Relaxed surfaces of Hf3Os2Ag2 (I4/mmm)

Miller indices refer to the conventional cell with roughly a = 3.3 Å, c = 22.7 Å. A slab's termination, or an adsorbate's site, needn't be the most stable one. Unless it was free, the lattice is the bulk crystal's, which may come from another functional.

A (001) slab (2 Ag, 3 Hf and 2 Os atoms), relaxed in RPBE:
7
Lattice="3.2213 0 0 0 3.2213 0 0 0 25.8349" pbc="T T F"
Ag 0 0 7.516
Hf 1.611 1.611 9.573
Os 0 0 11.223
Hf 1.611 1.611 12.917
Os 0 0 14.612
Hf 1.611 1.611 16.262
Ag 0 0 18.319

A (001) slab with CO added as an adsorbate (8 Ag, 1 C, 12 Hf, 1 O and 8 Os atoms), relaxed in RPBE with the first 16 atoms held:
30
Lattice="6.4427 0 0 0 6.4427 0 0 0 25.8349" pbc="T T F"
Ag 0 0 6.266
Ag 3.221 0 6.266
Ag 0 3.221 6.266
Ag 3.221 3.221 6.266
Hf 1.611 1.611 8.323
Hf 4.832 1.611 8.323
Hf 1.611 4.832 8.323
Hf 4.832 4.832 8.323
Os 0 0 9.973
Os 3.221 0 9.973
Os 0 3.221 9.973
Os 3.221 3.221 9.973
Hf 1.611 1.611 11.667
Hf 4.832 1.611 11.667
Hf 1.611 4.832 11.667
Hf 4.832 4.832 11.667
Os 0 0 13.348
Os 3.22 0 13.36
Os 0.001 3.221 13.36
Os 3.222 3.221 13.364
Hf 1.601 1.599 15.018
Hf 4.844 1.601 15.013
Hf 1.601 4.844 15.018
Hf 4.844 4.842 15.013
Ag 3.226 0 17.054
Ag 0.004 3.221 17.059
Ag 3.23 3.221 17.059
Ag 0.039 0 17.233
C 0.207 0 19.546
O 0.81 0 20.522

A (001) slab with CO added as an adsorbate (8 Ag, 1 C, 12 Hf, 1 O and 8 Os atoms), relaxed in RPBE with the first 16 atoms held:
30
Lattice="6.4427 0 0 0 6.4427 0 0 0 25.8349" pbc="T T F"
Ag 0 0 6.266
Ag 3.221 0 6.266
Ag 0 3.221 6.266
Ag 3.221 3.221 6.266
Hf 1.611 1.611 8.323
Hf 4.832 1.611 8.323
Hf 1.611 4.832 8.323
Hf 4.832 4.832 8.323
Os 0 0 9.973
Os 3.221 0 9.973
Os 0 3.221 9.973
Os 3.221 3.221 9.973
Hf 1.611 1.611 11.667
Hf 4.832 1.611 11.667
Hf 1.611 4.832 11.667
Hf 4.832 4.832 11.667
Os 0.01 0.01 13.352
Os 3.212 0.01 13.352
Os 0.01 3.212 13.352
Os 3.212 3.212 13.352
Hf 4.832 4.832 14.946
Hf 4.832 1.611 14.96
Hf 1.611 4.832 14.96
Hf 1.61 1.611 15.255
Ag 3.368 3.368 17.035
Ag 6.296 3.368 17.035
Ag 3.368 6.296 17.035
Ag 6.296 6.296 17.035
C 1.61 1.611 17.601
O 1.609 1.611 18.807
